Relaxed structures from a DFT study of an adlayer of CHC on Ru(10-11)

They can include metastable forms and reference structures, such as a clean host or a free molecule. Learned potentials proposed many of the starting structures, and made any amorphous part.

A slab (C8H4Ru56), relaxed in rev-vdW-DF2 with the first 28 atoms held:
68
Lattice="9.7555 0 0 -4.8777 9.4871 0 0 0 25" pbc="T T F"
Ru 3.493 0 6
Ru 8.371 1.355 6
Ru 3.493 2.711 6
Ru -1.385 4.066 6
Ru 3.493 5.421 6
Ru -1.385 6.777 6
Ru 3.493 8.132 6
Ru 0.866 0 6.343
Ru 5.743 1.355 6.343
Ru 0.866 2.711 6.343
Ru 5.744 4.066 6.343
Ru 0.866 5.421 6.343
Ru 5.744 6.777 6.343
Ru 0.866 8.132 6.343
Ru 7.241 0 8.058
Ru 2.363 1.355 8.058
Ru 7.241 2.711 8.058
Ru 2.363 4.066 8.058
Ru -2.515 5.421 8.058
Ru 2.363 6.777 8.058
Ru -2.515 8.132 8.058
Ru 4.614 0 8.401
Ru -0.264 1.355 8.401
Ru 4.614 2.711 8.401
Ru -0.264 4.066 8.401
Ru 4.614 5.421 8.401
Ru -0.264 6.777 8.401
Ru 4.614 8.132 8.401
Ru 1.209 0.008 10.111
Ru 6.081 1.349 10.127
Ru 1.217 2.714 10.129
Ru 6.096 4.064 10.1
Ru 1.21 5.441 10.124
Ru 6.082 6.764 10.138
Ru 1.206 8.134 10.063
Ru 3.446 1.355 10.452
Ru 8.336 2.721 10.475
Ru 3.465 4.08 10.48
Ru -1.42 5.403 10.478
Ru 3.454 6.792 10.477
Ru -1.409 8.136 10.475
Ru 3.47 9.486 10.509
Ru 0.138 1.382 12.17
Ru 5.007 2.705 12.158
Ru 5.009 5.411 12.175
Ru 0.185 6.791 12.152
Ru 4.988 8.163 12.204
Ru 0.171 9.459 12.169
Ru 0.188 4.082 12.312
Ru 7.222 1.343 12.501
Ru 2.398 2.716 12.491
Ru 7.263 4.101 12.527
Ru 2.429 5.377 12.491
Ru -2.491 6.858 12.469
Ru 2.398 8.166 12.538
Ru -2.503 9.454 12.466
C 3.747 1.317 13.302
C -1.22 2.605 13.384
C -1.244 5.555 13.368
C 3.831 6.595 13.382
C 5.039 1.345 13.821
C 0.066 2.627 13.884
C 0.046 5.583 13.863
C 3.879 7.838 13.975
H 5.401 1.361 14.851
H 0.477 2.641 14.895
H 0.452 5.581 14.875
H 4.025 8.222 14.983

A slab (C8H4Ru56), relaxed in rev-vdW-DF2 with the first 28 atoms held:
68
Lattice="9.7555 0 0 -4.8777 9.4871 0 0 0 25" pbc="T T F"
Ru 3.493 0 6
Ru 8.371 1.355 6
Ru 3.493 2.711 6
Ru -1.385 4.066 6
Ru 3.493 5.421 6
Ru -1.385 6.777 6
Ru 3.493 8.132 6
Ru 0.866 0 6.343
Ru 5.743 1.355 6.343
Ru 0.866 2.711 6.343
Ru 5.744 4.066 6.343
Ru 0.866 5.421 6.343
Ru 5.744 6.777 6.343
Ru 0.866 8.132 6.343
Ru 7.241 0 8.058
Ru 2.363 1.355 8.058
Ru 7.241 2.711 8.058
Ru 2.363 4.066 8.058
Ru -2.515 5.421 8.058
Ru 2.363 6.777 8.058
Ru -2.515 8.132 8.058
Ru 4.614 0 8.401
Ru -0.264 1.355 8.401
Ru 4.614 2.711 8.401
Ru -0.264 4.066 8.401
Ru 4.614 5.421 8.401
Ru -0.264 6.777 8.401
Ru 4.614 8.132 8.401
Ru 1.234 0.012 10.078
Ru 6.111 1.358 10.106
Ru 1.206 2.714 10.134
Ru 6.085 4.064 10.083
Ru 1.221 5.421 10.12
Ru 6.087 6.783 10.13
Ru 1.223 8.146 10.158
Ru -1.415 8.127 10.448
Ru 8.365 0.002 10.478
Ru 3.481 1.368 10.476
Ru 8.33 2.711 10.47
Ru 3.472 4.07 10.458
Ru -1.401 5.413 10.493
Ru 3.446 6.765 10.472
Ru 5.017 0.023 12.168
Ru 0.127 1.349 12.185
Ru 5.072 2.728 12.152
Ru 0.105 4.09 12.181
Ru 0.132 6.819 12.168
Ru 5.025 8.127 12.168
Ru 5.045 5.417 12.252
Ru 2.325 0.023 12.443
Ru 7.281 1.301 12.483
Ru 2.377 2.662 12.466
Ru 2.365 5.369 12.55
Ru -2.49 6.786 12.474
Ru 7.288 4.122 12.555
Ru 2.359 8.171 12.571
C 3.694 3.933 13.349
C -1.164 8.149 13.298
C -1.091 2.525 13.385
C 4.046 6.906 13.391
C 0.114 8.187 13.841
C 4.972 3.964 13.872
C -0.937 3.762 13.968
C 2.86 6.751 14.051
H 5.353 3.96 14.894
H 0.458 8.2 14.877
H -0.789 4.136 14.98
H 2.532 6.771 15.091

A slab (C10H5Ru56), relaxed in rev-vdW-DF2 with the first 28 atoms held:
71
Lattice="9.7555 0 0 -4.8777 9.4871 0 0 0 25" pbc="T T F"
Ru 3.493 0 6
Ru 8.371 1.355 6
Ru 3.493 2.711 6
Ru -1.385 4.066 6
Ru 3.493 5.421 6
Ru -1.385 6.777 6
Ru 3.493 8.132 6
Ru 0.866 0 6.343
Ru 5.743 1.355 6.343
Ru 0.866 2.711 6.343
Ru 5.744 4.066 6.343
Ru 0.866 5.421 6.343
Ru 5.744 6.777 6.343
Ru 0.866 8.132 6.343
Ru 7.241 0 8.058
Ru 2.363 1.355 8.058
Ru 7.241 2.711 8.058
Ru 2.363 4.066 8.058
Ru -2.515 5.421 8.058
Ru 2.363 6.777 8.058
Ru -2.515 8.132 8.058
Ru 4.614 0 8.401
Ru -0.264 1.355 8.401
Ru 4.614 2.711 8.401
Ru -0.264 4.066 8.401
Ru 4.614 5.421 8.401
Ru -0.264 6.777 8.401
Ru 4.614 8.132 8.401
Ru 1.216 0.012 10.082
Ru 6.091 1.349 10.102
Ru 1.214 2.702 10.13
Ru 6.075 4.068 10.113
Ru 1.212 5.432 10.132
Ru 6.093 6.788 10.104
Ru 1.218 8.124 10.081
Ru 8.356 0.001 10.48
Ru 3.468 1.353 10.462
Ru 8.329 2.724 10.472
Ru 3.455 4.066 10.491
Ru -1.425 5.407 10.472
Ru 3.468 6.779 10.457
Ru -1.398 8.138 10.479
Ru 5.023 0.001 12.164
Ru 0.162 1.356 12.158
Ru 5.027 2.679 12.245
Ru 5.026 5.456 12.245
Ru 0.156 6.777 12.157
Ru 5.019 8.137 12.164
Ru 0.157 4.07 12.292
Ru 7.261 1.312 12.468
Ru 7.303 4.063 12.537
Ru -2.497 6.825 12.469
Ru 2.36 8.159 12.454
Ru -2.516 9.457 12.457
Ru 2.399 2.7 12.615
Ru 2.398 5.438 12.618
C 3.678 1.195 13.4
C -1.214 2.606 13.378
C 4.139 4.066 13.409
C -1.223 5.519 13.376
C 3.682 6.932 13.398
C 4.97 1.262 13.877
C 0.074 2.577 13.875
C 0.063 5.56 13.875
C 4.973 6.876 13.878
C 2.967 4.069 14.115
H 5.401 1.287 14.878
H 0.472 2.587 14.89
H 0.461 5.556 14.89
H 5.402 6.852 14.879
H 2.692 4.069 15.172

A slab (C10H5Ru56), relaxed in rev-vdW-DF2 with the first 28 atoms held:
71
Lattice="9.7555 0 0 -4.8777 9.4871 0 0 0 25" pbc="T T F"
Ru 3.493 0 6
Ru 8.371 1.355 6
Ru 3.493 2.711 6
Ru -1.385 4.066 6
Ru 3.493 5.421 6
Ru -1.385 6.777 6
Ru 3.493 8.132 6
Ru 0.866 0 6.343
Ru 5.743 1.355 6.343
Ru 0.866 2.711 6.343
Ru 5.744 4.066 6.343
Ru 0.866 5.421 6.343
Ru 5.744 6.777 6.343
Ru 0.866 8.132 6.343
Ru 7.241 0 8.058
Ru 2.363 1.355 8.058
Ru 7.241 2.711 8.058
Ru 2.363 4.066 8.058
Ru -2.515 5.421 8.058
Ru 2.363 6.777 8.058
Ru -2.515 8.132 8.058
Ru 4.614 0 8.401
Ru -0.264 1.355 8.401
Ru 4.614 2.711 8.401
Ru -0.264 4.066 8.401
Ru 4.614 5.421 8.401
Ru -0.264 6.777 8.401
Ru 4.614 8.132 8.401
Ru 1.209 0.011 10.082
Ru 6.076 1.356 10.116
Ru 1.205 2.705 10.117
Ru 6.081 4.068 10.114
Ru 1.203 5.43 10.12
Ru 6.078 6.78 10.118
Ru 1.211 8.126 10.082
Ru 8.351 0.003 10.48
Ru 3.452 1.365 10.476
Ru 8.325 2.725 10.474
Ru 3.454 4.066 10.495
Ru -1.429 5.409 10.475
Ru 3.451 6.765 10.47
Ru -1.403 8.136 10.479
Ru 0.153 1.347 12.16
Ru 0.147 6.786 12.159
Ru 5.018 8.14 12.16
Ru 0.144 9.486 12.16
Ru 5.055 2.691 12.302
Ru 0.167 4.068 12.294
Ru 5.054 5.442 12.3
Ru 7.273 1.308 12.477
Ru 7.312 4.065 12.542
Ru -2.488 6.828 12.479
Ru 2.358 8.166 12.452
Ru -2.518 9.451 12.455
Ru 2.412 2.692 12.556
Ru 2.411 5.443 12.557
C 3.646 1.192 13.404
C -1.195 2.58 13.393
C -1.204 5.541 13.391
C 3.652 6.933 13.398
C 3.572 4.066 13.491
C 4.943 1.218 13.873
C 0.097 2.593 13.875
C 4.892 4.067 13.9
C 0.088 5.548 13.875
C 4.948 6.918 13.873
H 5.372 1.233 14.876
H 0.518 2.612 14.88
H 5.357 4.069 14.888
H 0.508 5.535 14.881
H 5.372 6.904 14.879

A slab (C10H5Ru56), relaxed in rev-vdW-DF2 with the first 28 atoms held:
71
Lattice="9.7555 0 0 -4.8777 9.4871 0 0 0 25" pbc="T T F"
Ru 3.493 0 6
Ru 8.371 1.355 6
Ru 3.493 2.711 6
Ru -1.385 4.066 6
Ru 3.493 5.421 6
Ru -1.385 6.777 6
Ru 3.493 8.132 6
Ru 0.866 0 6.343
Ru 5.743 1.355 6.343
Ru 0.866 2.711 6.343
Ru 5.744 4.066 6.343
Ru 0.866 5.421 6.343
Ru 5.744 6.777 6.343
Ru 0.866 8.132 6.343
Ru 7.241 0 8.058
Ru 2.363 1.355 8.058
Ru 7.241 2.711 8.058
Ru 2.363 4.066 8.058
Ru -2.515 5.421 8.058
Ru 2.363 6.777 8.058
Ru -2.515 8.132 8.058
Ru 4.614 0 8.401
Ru -0.264 1.355 8.401
Ru 4.614 2.711 8.401
Ru -0.264 4.066 8.401
Ru 4.614 5.421 8.401
Ru -0.264 6.777 8.401
Ru 4.614 8.132 8.401
Ru 1.198 0.006 10.098
Ru 1.231 2.719 10.098
Ru 6.112 4.067 10.097
Ru 1.229 5.426 10.137
Ru 6.086 6.787 10.081
Ru 1.221 8.122 10.141
Ru 6.098 1.379 10.153
Ru 3.477 6.804 10.426
Ru 3.48 1.333 10.456
Ru -1.384 2.717 10.459
Ru 3.473 4.073 10.47
Ru -1.392 5.415 10.477
Ru -1.399 8.128 10.518
Ru 3.452 9.48 10.47
Ru 5.04 5.439 12.133
Ru 4.992 0.003 12.184
Ru 0.178 1.306 12.176
Ru 4.974 2.73 12.186
Ru 0.103 4.002 12.237
Ru 0.069 6.779 12.204
Ru 5.06 8.15 12.24
Ru 7.249 1.402 12.488
Ru 2.356 2.701 12.507
Ru 7.223 3.96 12.453
Ru -2.497 6.806 12.54
Ru 2.389 8.107 12.53
Ru -2.444 9.469 12.532
Ru 2.396 5.443 12.56
C 8.799 0.129 13.358
C 3.826 1.501 13.396
C -1.211 5.238 13.363
C 3.773 6.677 13.353
C 1.621 4.211 13.812
C 5.062 6.715 13.856
C 3.939 0.264 13.979
C -0.981 6.444 13.976
C 7.624 0.061 14.056
C 0.898 3.092 14.05
H 0.476 2.597 14.921
H 5.441 6.696 14.88
H -0.859 6.818 14.993
H -0.799 9.342 14.979
H 7.291 0.034 15.093

A slab (C10H5Ru56), relaxed in rev-vdW-DF2 with the first 28 atoms held:
71
Lattice="9.7555 0 0 -4.8777 9.4871 0 0 0 25" pbc="T T F"
Ru 3.493 0 6
Ru 8.371 1.355 6
Ru 3.493 2.711 6
Ru -1.385 4.066 6
Ru 3.493 5.421 6
Ru -1.385 6.777 6
Ru 3.493 8.132 6
Ru 0.866 0 6.343
Ru 5.743 1.355 6.343
Ru 0.866 2.711 6.343
Ru 5.744 4.066 6.343
Ru 0.866 5.421 6.343
Ru 5.744 6.777 6.343
Ru 0.866 8.132 6.343
Ru 7.241 0 8.058
Ru 2.363 1.355 8.058
Ru 7.241 2.711 8.058
Ru 2.363 4.066 8.058
Ru -2.515 5.421 8.058
Ru 2.363 6.777 8.058
Ru -2.515 8.132 8.058
Ru 4.614 0 8.401
Ru -0.264 1.355 8.401
Ru 4.614 2.711 8.401
Ru -0.264 4.066 8.401
Ru 4.614 5.421 8.401
Ru -0.264 6.777 8.401
Ru 4.614 8.132 8.401
Ru 6.094 1.357 10.121
Ru 1.215 2.718 10.134
Ru 6.116 4.092 10.129
Ru 1.245 5.419 10.052
Ru 6.127 6.778 10.108
Ru 1.215 8.129 10.107
Ru -3.64 9.48 10.131
Ru 8.35 0.002 10.445
Ru 3.471 1.365 10.484
Ru 8.33 2.709 10.462
Ru 3.487 4.063 10.454
Ru -1.364 5.429 10.46
Ru 3.492 6.78 10.465
Ru -1.415 8.13 10.463
Ru 0.121 1.377 12.238
Ru 0.155 4.061 12.153
Ru 5.016 5.427 12.172
Ru 0.154 6.793 12.156
Ru 5.023 8.128 12.151
Ru 5.02 2.748 12.26
Ru 0.103 9.466 12.258
Ru 2.322 5.454 12.431
Ru 2.374 8.101 12.441
Ru 7.255 1.324 12.542
Ru 7.265 4.113 12.533
Ru -2.504 6.733 12.496
Ru 2.399 2.735 12.577
Ru 2.315 0.017 12.71
C 3.723 9.373 13.314
C 4.103 1.364 13.436
C -0.845 2.845 13.385
C 3.635 4.216 13.381
C -0.847 7.987 13.413
C 4.913 4.188 13.886
C -4.753 9.411 13.861
C 2.922 1.434 14.135
C 7.725 2.723 14.054
C -2.03 7.998 14.098
H 5.322 4.168 14.896
H -4.447 9.415 14.91
H 7.398 2.748 15.095
H -2.328 7.952 15.147
H 2.652 1.49 15.191

A slab (C12H6Ru56), relaxed in rev-vdW-DF2 with the first 28 atoms held:
74
Lattice="9.7555 0 0 -4.8777 9.4871 0 0 0 25" pbc="T T F"
Ru 3.493 0 6
Ru 8.371 1.355 6
Ru 3.493 2.711 6
Ru -1.385 4.066 6
Ru 3.493 5.421 6
Ru -1.385 6.777 6
Ru 3.493 8.132 6
Ru 0.866 0 6.343
Ru 5.743 1.355 6.343
Ru 0.866 2.711 6.343
Ru 5.744 4.066 6.343
Ru 0.866 5.421 6.343
Ru 5.744 6.777 6.343
Ru 0.866 8.132 6.343
Ru 7.241 0 8.058
Ru 2.363 1.355 8.058
Ru 7.241 2.711 8.058
Ru 2.363 4.066 8.058
Ru -2.515 5.421 8.058
Ru 2.363 6.777 8.058
Ru -2.515 8.132 8.058
Ru 4.614 0 8.401
Ru -0.264 1.355 8.401
Ru 4.614 2.711 8.401
Ru -0.264 4.066 8.401
Ru 4.614 5.421 8.401
Ru -0.264 6.777 8.401
Ru 4.614 8.132 8.401
Ru 6.108 1.366 10.099
Ru 1.227 2.705 10.101
Ru 6.123 4.087 10.131
Ru 1.231 5.42 10.078
Ru 6.139 6.781 10.115
Ru 1.23 8.14 10.08
Ru -3.633 9.471 10.127
Ru 3.482 4.06 10.45
Ru 8.358 0.006 10.451
Ru 3.479 1.362 10.468
Ru 8.354 2.707 10.466
Ru -1.389 5.426 10.468
Ru 3.499 6.779 10.456
Ru -1.389 8.132 10.466
Ru 5 0.002 12.243
Ru 0.135 1.331 12.244
Ru 5.013 2.745 12.249
Ru 0.118 4.067 12.239
Ru 5.019 5.423 12.158
Ru 0.128 6.779 12.243
Ru 5.02 8.138 12.154
Ru 2.369 5.484 12.434
Ru 2.371 8.072 12.438
Ru 7.27 1.332 12.531
Ru 2.392 2.738 12.532
Ru -2.529 6.776 12.616
Ru 2.354 0.03 12.663
Ru 7.233 4.042 12.661
C 3.636 4.199 13.349
C 3.641 9.356 13.345
C 4.072 1.382 13.41
C -0.806 2.69 13.411
C -0.772 5.428 13.444
C -0.77 8.133 13.445
C 4.908 4.192 13.877
C 4.917 9.366 13.872
C 2.893 1.455 14.111
C 7.77 2.617 14.111
C -1.979 5.424 14.114
C -1.979 8.133 14.111
H 5.28 4.187 14.903
H -4.47 9.37 14.899
H 2.617 1.495 15.167
H 7.493 2.577 15.166
H -2.253 5.426 15.172
H -2.253 8.131 15.169

A slab (C12H6Ru56), relaxed in rev-vdW-DF2 with the first 28 atoms held:
74
Lattice="9.7555 0 0 -4.8777 9.4871 0 0 0 25" pbc="T T F"
Ru 3.493 0 6
Ru 8.371 1.355 6
Ru 3.493 2.711 6
Ru -1.385 4.066 6
Ru 3.493 5.421 6
Ru -1.385 6.777 6
Ru 3.493 8.132 6
Ru 0.866 0 6.343
Ru 5.743 1.355 6.343
Ru 0.866 2.711 6.343
Ru 5.744 4.066 6.343
Ru 0.866 5.421 6.343
Ru 5.744 6.777 6.343
Ru 0.866 8.132 6.343
Ru 7.241 0 8.058
Ru 2.363 1.355 8.058
Ru 7.241 2.711 8.058
Ru 2.363 4.066 8.058
Ru -2.515 5.421 8.058
Ru 2.363 6.777 8.058
Ru -2.515 8.132 8.058
Ru 4.614 0 8.401
Ru -0.264 1.355 8.401
Ru 4.614 2.711 8.401
Ru -0.264 4.066 8.401
Ru 4.614 5.421 8.401
Ru -0.264 6.777 8.401
Ru 4.614 8.132 8.401
Ru 1.252 0.011 10.119
Ru 6.127 1.352 10.119
Ru 1.248 2.729 10.138
Ru 6.132 4.075 10.1
Ru 1.279 5.425 10.081
Ru 6.131 6.776 10.099
Ru 1.247 8.12 10.137
Ru -1.343 5.425 10.431
Ru 3.505 1.366 10.461
Ru -1.392 2.71 10.451
Ru 3.51 4.068 10.46
Ru 3.511 6.78 10.461
Ru -1.393 8.134 10.453
Ru 3.505 9.481 10.458
Ru 0.119 4.064 12.166
Ru 0.119 6.789 12.168
Ru 0.088 1.385 12.262
Ru 4.984 2.715 12.27
Ru 4.977 5.426 12.269
Ru 4.986 8.137 12.27
Ru 0.089 9.47 12.261
Ru 7.243 4.135 12.461
Ru -2.517 6.711 12.462
Ru 7.218 1.376 12.56
Ru 2.349 2.688 12.562
Ru 2.304 5.423 12.554
Ru 2.35 8.16 12.561
Ru -2.536 9.472 12.56
C 8.882 0.025 13.431
C 4.004 1.338 13.433
C -0.948 2.862 13.384
C 3.989 4.069 13.424
C 3.99 6.784 13.424
C -0.951 7.987 13.383
C 7.67 0.032 14.091
C 2.792 1.331 14.093
C 7.608 2.839 14.053
C 2.772 4.062 14.075
C 2.772 6.787 14.074
C -2.15 8.01 14.052
H 7.358 0.03 15.136
H 2.479 1.33 15.137
H 7.276 2.862 15.091
H 2.46 4.059 15.12
H 2.46 6.788 15.119
H -2.483 7.983 15.089

A slab (C12H6Ru56), relaxed in rev-vdW-DF2 with the first 28 atoms held:
74
Lattice="9.7555 0 0 -4.8777 9.4871 0 0 0 25" pbc="T T F"
Ru 3.493 0 6
Ru 8.371 1.355 6
Ru 3.493 2.711 6
Ru -1.385 4.066 6
Ru 3.493 5.421 6
Ru -1.385 6.777 6
Ru 3.493 8.132 6
Ru 0.866 0 6.343
Ru 5.743 1.355 6.343
Ru 0.866 2.711 6.343
Ru 5.744 4.066 6.343
Ru 0.866 5.421 6.343
Ru 5.744 6.777 6.343
Ru 0.866 8.132 6.343
Ru 7.241 0 8.058
Ru 2.363 1.355 8.058
Ru 7.241 2.711 8.058
Ru 2.363 4.066 8.058
Ru -2.515 5.421 8.058
Ru 2.363 6.777 8.058
Ru -2.515 8.132 8.058
Ru 4.614 0 8.401
Ru -0.264 1.355 8.401
Ru 4.614 2.711 8.401
Ru -0.264 4.066 8.401
Ru 4.614 5.421 8.401
Ru -0.264 6.777 8.401
Ru 4.614 8.132 8.401
Ru 1.24 0.022 10.144
Ru 6.12 1.361 10.099
Ru 1.265 2.721 10.1
Ru 6.118 4.071 10.08
Ru 1.254 5.41 10.127
Ru 6.112 6.786 10.091
Ru 1.244 8.126 10.131
Ru -1.365 2.716 10.439
Ru -1.392 5.425 10.447
Ru 3.5 1.361 10.466
Ru 3.494 4.067 10.463
Ru 3.493 6.771 10.463
Ru -1.392 8.131 10.461
Ru 3.482 9.483 10.457
Ru 0.132 1.357 12.165
Ru 0.129 4.082 12.154
Ru 4.99 5.428 12.248
Ru 4.99 0.008 12.257
Ru 4.989 2.701 12.258
Ru 0.122 6.768 12.253
Ru 4.978 8.181 12.255
Ru 7.237 3.994 12.433
Ru 7.251 1.417 12.465
Ru -2.506 6.763 12.514
Ru 2.324 2.692 12.584
Ru 2.345 5.443 12.628
Ru 2.361 8.164 12.578
Ru -2.519 9.457 12.592
C -1.274 5.295 13.339
C 8.823 0.161 13.397
C 4.013 1.352 13.437
C 4.085 4.064 13.434
C 4.073 6.815 13.431
C -0.868 8.12 13.41
C -0.001 5.309 13.868
C 7.628 0.137 14.071
C 2.805 1.34 14.103
C 2.865 4.06 14.082
C 2.867 6.819 14.099
C -2.054 8.051 14.101
H 0.374 5.31 14.893
H 7.297 0.167 15.109
H 2.577 4.054 15.136
H -2.357 8.018 15.147
H 2.506 1.337 15.152
H 2.579 6.825 15.153

A slab (C12H6Ru56), relaxed in rev-vdW-DF2 with the first 28 atoms held:
74
Lattice="9.7555 0 0 -4.8777 9.4871 0 0 0 25" pbc="T T F"
Ru 3.493 0 6
Ru 8.371 1.355 6
Ru 3.493 2.711 6
Ru -1.385 4.066 6
Ru 3.493 5.421 6
Ru -1.385 6.777 6
Ru 3.493 8.132 6
Ru 0.866 0 6.343
Ru 5.743 1.355 6.343
Ru 0.866 2.711 6.343
Ru 5.744 4.066 6.343
Ru 0.866 5.421 6.343
Ru 5.744 6.777 6.343
Ru 0.866 8.132 6.343
Ru 7.241 0 8.058
Ru 2.363 1.355 8.058
Ru 7.241 2.711 8.058
Ru 2.363 4.066 8.058
Ru -2.515 5.421 8.058
Ru 2.363 6.777 8.058
Ru -2.515 8.132 8.058
Ru 4.614 0 8.401
Ru -0.264 1.355 8.401
Ru 4.614 2.711 8.401
Ru -0.264 4.066 8.401
Ru 4.614 5.421 8.401
Ru -0.264 6.777 8.401
Ru 4.614 8.132 8.401
Ru 1.229 0.018 10.145
Ru 6.107 1.365 10.114
Ru 1.247 2.72 10.083
Ru 6.126 4.071 10.078
Ru 1.235 5.407 10.099
Ru 6.102 6.781 10.116
Ru 1.233 8.129 10.139
Ru -1.372 2.719 10.444
Ru 3.484 1.369 10.467
Ru 3.507 4.066 10.462
Ru -1.396 5.425 10.455
Ru 3.473 6.762 10.467
Ru -1.4 8.127 10.464
Ru 3.477 9.483 10.456
Ru 0.146 4.083 12.142
Ru 0.119 1.349 12.159
Ru 5.014 5.41 12.245
Ru 4.989 -0.001 12.254
Ru 5.007 2.719 12.265
Ru 0.123 6.778 12.257
Ru 4.981 8.189 12.252
Ru 7.258 3.997 12.446
Ru 7.253 1.397 12.469
Ru 2.36 2.693 12.526
Ru -2.49 6.782 12.532
Ru 2.38 5.449 12.559
Ru 2.366 8.156 12.597
Ru -2.517 9.474 12.611
C -1.254 5.306 13.35
C 8.82 0.164 13.412
C 3.998 1.345 13.416
C 3.568 4.067 13.436
C 4.081 6.821 13.408
C -0.856 8.124 13.432
C 4.859 4.071 13.91
C 0.023 5.308 13.864
C 7.627 0.131 14.089
C 2.814 1.399 14.11
C 2.893 6.769 14.095
C -2.045 8.069 14.12
H 5.311 4.085 14.901
H 0.427 5.315 14.876
H 7.295 0.157 15.126
H 2.602 6.73 15.146
H 2.511 1.434 15.156
H -2.349 8.04 15.166

A slab (C14H7Ru56), relaxed in rev-vdW-DF2 with the first 28 atoms held:
77
Lattice="9.7555 0 0 -4.8777 9.4871 0 0 0 25" pbc="T T F"
Ru 3.493 0 6
Ru 8.371 1.355 6
Ru 3.493 2.711 6
Ru -1.385 4.066 6
Ru 3.493 5.421 6
Ru -1.385 6.777 6
Ru 3.493 8.132 6
Ru 0.866 0 6.343
Ru 5.743 1.355 6.343
Ru 0.866 2.711 6.343
Ru 5.744 4.066 6.343
Ru 0.866 5.421 6.343
Ru 5.744 6.777 6.343
Ru 0.866 8.132 6.343
Ru 7.241 0 8.058
Ru 2.363 1.355 8.058
Ru 7.241 2.711 8.058
Ru 2.363 4.066 8.058
Ru -2.515 5.421 8.058
Ru 2.363 6.777 8.058
Ru -2.515 8.132 8.058
Ru 4.614 0 8.401
Ru -0.264 1.355 8.401
Ru 4.614 2.711 8.401
Ru -0.264 4.066 8.401
Ru 4.614 5.421 8.401
Ru -0.264 6.777 8.401
Ru 4.614 8.132 8.401
Ru 1.26 0.005 10.102
Ru 6.138 1.361 10.102
Ru 1.26 2.716 10.102
Ru 6.138 4.071 10.102
Ru 1.26 5.427 10.102
Ru 6.138 6.782 10.102
Ru 1.26 8.137 10.102
Ru 8.387 0.003 10.455
Ru 3.509 1.358 10.455
Ru -1.368 2.713 10.455
Ru 3.509 4.069 10.455
Ru -1.368 5.424 10.455
Ru 3.509 6.779 10.455
Ru -1.368 8.134 10.455
Ru 4.979 0.007 12.258
Ru 0.101 1.362 12.258
Ru 4.978 2.717 12.258
Ru 0.101 4.073 12.258
Ru 4.978 5.428 12.258
Ru 0.101 6.783 12.258
Ru 4.979 8.139 12.258
Ru 2.345 0.005 12.552
Ru 7.223 1.36 12.552
Ru 2.345 2.716 12.552
Ru 7.223 4.071 12.552
Ru 2.345 5.426 12.552
Ru -2.533 6.782 12.552
Ru 2.345 8.137 12.552
C 8.887 0.007 13.423
C 4.009 1.362 13.423
C -0.868 2.718 13.423
C 4.009 4.073 13.423
C -0.868 5.428 13.423
C 4.009 6.784 13.423
C -0.869 8.139 13.423
C 7.669 0.006 14.074
C 2.791 1.361 14.074
C 7.669 2.717 14.074
C 2.791 4.072 14.074
C -2.086 5.427 14.074
C 2.791 6.783 14.074
C -2.086 8.138 14.074
H 7.354 0.005 15.119
H 2.477 1.36 15.119
H 7.354 2.716 15.119
H 2.477 4.072 15.119
H -2.401 5.426 15.119
H 2.477 6.782 15.119
H -2.401 8.137 15.119

A slab (C14H7Ru56), relaxed in rev-vdW-DF2 with the first 28 atoms held:
77
Lattice="9.7555 0 0 -4.8777 9.4871 0 0 0 25" pbc="T T F"
Ru 3.493 0 6
Ru 8.371 1.355 6
Ru 3.493 2.711 6
Ru -1.385 4.066 6
Ru 3.493 5.421 6
Ru -1.385 6.777 6
Ru 3.493 8.132 6
Ru 0.866 0 6.343
Ru 5.743 1.355 6.343
Ru 0.866 2.711 6.343
Ru 5.744 4.066 6.343
Ru 0.866 5.421 6.343
Ru 5.744 6.777 6.343
Ru 0.866 8.132 6.343
Ru 7.241 0 8.058
Ru 2.363 1.355 8.058
Ru 7.241 2.711 8.058
Ru 2.363 4.066 8.058
Ru -2.515 5.421 8.058
Ru 2.363 6.777 8.058
Ru -2.515 8.132 8.058
Ru 4.614 0 8.401
Ru -0.264 1.355 8.401
Ru 4.614 2.711 8.401
Ru -0.264 4.066 8.401
Ru 4.614 5.421 8.401
Ru -0.264 6.777 8.401
Ru 4.614 8.132 8.401
Ru 1.252 0.007 10.106
Ru 6.129 1.358 10.105
Ru 1.254 2.719 10.12
Ru 6.122 4.072 10.077
Ru 1.268 5.425 10.103
Ru 6.122 6.78 10.076
Ru 1.253 8.134 10.119
Ru 8.382 0.001 10.459
Ru 3.503 1.359 10.459
Ru -1.382 2.722 10.457
Ru 3.5 4.067 10.454
Ru -1.358 5.424 10.456
Ru 3.501 6.78 10.456
Ru -1.383 8.124 10.457
Ru 4.983 2.695 12.249
Ru 4.991 5.425 12.232
Ru 4.983 8.157 12.249
Ru 4.983 0.012 12.254
Ru 0.106 1.355 12.256
Ru 0.122 4.087 12.264
Ru 0.122 6.766 12.262
Ru 7.249 4.052 12.497
Ru -2.506 6.799 12.496
Ru 7.229 1.368 12.578
Ru 2.357 2.701 12.57
Ru 2.362 5.426 12.581
Ru 2.357 8.149 12.57
Ru -2.526 9.483 12.58
C 8.898 0.008 13.439
C 4.019 1.358 13.439
C -0.874 2.711 13.405
C 4.068 4.064 13.417
C -1.375 5.426 13.433
C 4.069 6.791 13.418
C -0.87 8.142 13.404
C -0.088 5.425 13.913
C 7.684 0.011 14.098
C 2.807 1.354 14.1
C 7.691 2.768 14.088
C 2.853 4.065 14.073
C 2.854 6.788 14.074
C -2.061 8.083 14.088
H 0.347 5.425 14.913
H 7.376 0.009 15.144
H 2.5 1.354 15.146
H 7.38 2.798 15.132
H 2.557 4.07 15.124
H 2.56 6.781 15.126
H -2.37 8.048 15.132
